Relaxed point defects in GaAl6Sb7 (R3)

Each is one defect in a periodic cell, named by the atoms that it adds and removes. Nearby atoms may have rearranged, and its site needn't be the most stable one. Unless it was free, the lattice is the bulk crystal's, which may come from another functional.

One interstitial H atom (Al24Ga4HSb28, charge +1), loosely relaxed in r2SCAN+rVV10:
57
Lattice="-5.7533 -9.965 0 5.7533 -9.965 0 0 -6.6433 14.202" pbc="T T T"
Al 1.651 -8.509 0.004
Al -2.432 -7.13 0.005
Al 0.802 -4.281 0
H 0.079 -19.995 1.312
Sb -0.814 -15.648 2.649
Sb 2.45 -12.809 2.66
Sb -1.65 -11.402 2.656
Sb 1.611 -8.546 2.666
Sb -2.462 -7.101 2.665
Sb 0.833 -4.294 2.662
Sb -0.002 -19.932 3.051
Ga 0.004 -6.638 3.548
Al -1.714 -17.947 3.589
Al 1.651 -15.175 3.565
Al -2.455 -13.762 3.561
Al 4.908 -12.437 3.607
Al 0.818 -10.915 3.563
Al -3.175 -9.46 3.612
Sb -1.664 -18.029 6.243
Sb 1.629 -15.177 6.226
Sb -2.454 -13.759 6.22
Sb 0.815 -10.932 6.221
Sb -0.004 -6.645 6.199
Sb 4.932 -12.361 6.258
Sb -3.273 -9.479 6.261
Al 0.819 -17.545 7.101
Al -3.293 -16.112 7.106
Al 4.106 -14.73 7.116
Ga 0.007 -13.281 7.096
Al -4.089 -11.858 7.101
Al 3.289 -10.449 7.094
Al -0.791 -9.008 7.111
Sb -0.007 -13.287 9.743
Sb 0.799 -17.575 9.76
Sb -3.294 -16.126 9.769
Sb 4.097 -14.726 9.777
Sb -4.116 -11.843 9.762
Sb 3.308 -10.456 9.753
Sb -0.813 -9.015 9.772
Ga 0.006 -19.926 10.645
Al 3.274 -17.096 10.625
Al -0.814 -15.65 10.63
Al -4.928 -14.213 10.616
Al 2.466 -12.81 10.63
Al -1.635 -11.385 10.634
Al 1.675 -8.55 10.61
Sb 0.839 -24.151 13.288
Sb -0.008 -19.928 13.3
Sb -4.069 -18.556 13.279
Sb 3.226 -17.1 13.296
Sb -0.808 -15.656 13.299
Sb 2.452 -12.803 13.297
Sb -1.657 -11.404 13.301
Ga 0.007 -6.643 13.739
Al -0.843 -22.284 14.188
Al 2.471 -19.48 14.2
Al -1.614 -18.007 14.196

One interstitial H atom (Al24Ga4HSb28, charge -1), loosely relaxed in r2SCAN+rVV10:
57
Lattice="-5.7533 -9.965 0 5.7533 -9.965 0 0 -6.6433 14.202" pbc="T T T"
Al -0.807 -15.642 0
Al -1.606 -11.367 0.039
Ga -5.728 -9.941 0.015
Al 1.652 -8.509 0.043
Sb 2.494 -12.833 2.618
Sb -2.406 -7.107 2.631
Sb 0.015 -19.931 2.669
Sb -0.803 -15.656 2.672
Sb -1.616 -11.39 2.7
Sb 1.639 -8.515 2.706
Sb 0.822 -4.311 2.666
Al 1.693 -15.2 3.535
Al 4.957 -12.352 3.538
Al 0.876 -10.921 3.55
Al -3.253 -9.459 3.531
Al -1.622 -18.026 3.563
Al -2.455 -13.765 3.568
Ga 0.016 -6.64 3.67
Sb -1.656 -18.058 6.234
Sb 1.692 -15.263 6.196
Sb -2.447 -13.806 6.24
Sb 4.928 -12.422 6.201
Sb 0.876 -11.032 6.213
Sb -3.344 -9.523 6.191
Sb -0.069 -6.916 6.307
Al 0.823 -17.584 7.11
Al -3.355 -16.173 7.084
Al 4.18 -14.822 7.089
Ga 0.076 -13.39 7.068
Al -4.118 -11.894 7.082
Al 3.329 -10.488 7.105
Al -0.959 -9.492 7.383
H -1.474 -10.994 8.258
Sb 0.081 -13.284 9.714
Sb -4.163 -11.815 9.748
Sb 0.849 -17.534 9.784
Sb -3.236 -16.056 9.766
Sb 4.138 -14.638 9.767
Sb 3.305 -10.368 9.78
Sb -0.732 -8.759 9.919
Al -1.58 -11.246 10.068
Ga 0.012 -19.878 10.675
Al 3.282 -16.945 10.733
Al -0.768 -15.608 10.657
Al -4.896 -14.19 10.681
Al 2.513 -12.741 10.658
Al 1.747 -8.43 10.733
Sb -1.63 -11.386 13.034
Sb 0.846 -24.194 13.345
Sb 0.022 -19.913 13.326
Sb -0.814 -15.641 13.327
Sb 2.466 -12.792 13.328
Sb -4.09 -18.5 13.391
Sb 3.292 -17.057 13.384
Al 2.551 -19.51 14.142
Al -2.405 -13.665 14.159
Al 0.75 -10.927 14.181

One interstitial H atom (Al24Ga4HSb28, atomic moments summing to 0.4 μB), loosely relaxed in r2SCAN+rVV10:
57
Lattice="-5.7533 -9.965 0 5.7533 -9.965 0 0 -6.6433 14.202" pbc="T T T"
H 0.044 -19.976 1.275
Sb -0.828 -15.653 2.649
Sb 2.459 -12.814 2.646
Sb -1.657 -11.391 2.645
Sb 0.827 -4.286 2.647
Sb 1.615 -8.542 2.658
Sb -2.465 -7.103 2.659
Sb -0.019 -19.917 3.231
Al 1.643 -15.177 3.55
Al -2.458 -13.755 3.548
Al 0.818 -10.919 3.543
Ga 0.002 -6.634 3.539
Al -1.713 -17.952 3.617
Al 4.914 -12.42 3.604
Al -3.204 -9.459 3.611
Sb 1.626 -15.183 6.215
Sb -2.459 -13.752 6.212
Sb 4.935 -12.399 6.248
Sb 0.829 -10.936 6.208
Sb -0.004 -6.644 6.199
Sb -1.691 -17.997 6.266
Sb -3.239 -9.467 6.258
Al 0.812 -17.556 7.084
Al -3.309 -16.09 7.139
Al 4.099 -14.743 7.133
Ga 0.007 -13.283 7.088
Al -4.091 -11.842 7.081
Al 3.316 -10.457 7.064
Al -0.768 -9.014 7.123
Sb 0.796 -17.574 9.746
Sb -0.005 -13.289 9.74
Sb -4.114 -11.844 9.744
Sb 3.316 -10.464 9.722
Sb -3.308 -16.114 9.791
Sb 4.096 -14.738 9.786
Sb -0.802 -9.017 9.779
Ga 0.007 -19.928 10.639
Al 3.267 -17.107 10.632
Al -0.817 -15.653 10.635
Al -4.936 -14.197 10.636
Al 2.471 -12.811 10.628
Al -1.636 -11.386 10.634
Al 1.691 -8.562 10.603
Sb -4.069 -18.548 13.245
Sb 0.829 -24.161 13.277
Sb -0.003 -19.935 13.296
Sb 3.253 -17.099 13.277
Sb -0.813 -15.655 13.306
Sb 2.455 -12.814 13.297
Sb -1.647 -11.401 13.301
Ga 0.025 -6.653 13.882
Al -0.831 -22.298 14.183
Al 2.478 -19.463 14.182
Al -1.627 -18.021 14.178
Al 1.661 -15.177 14.192
Al -2.454 -13.766 14.194
Al 0.825 -10.91 14.182
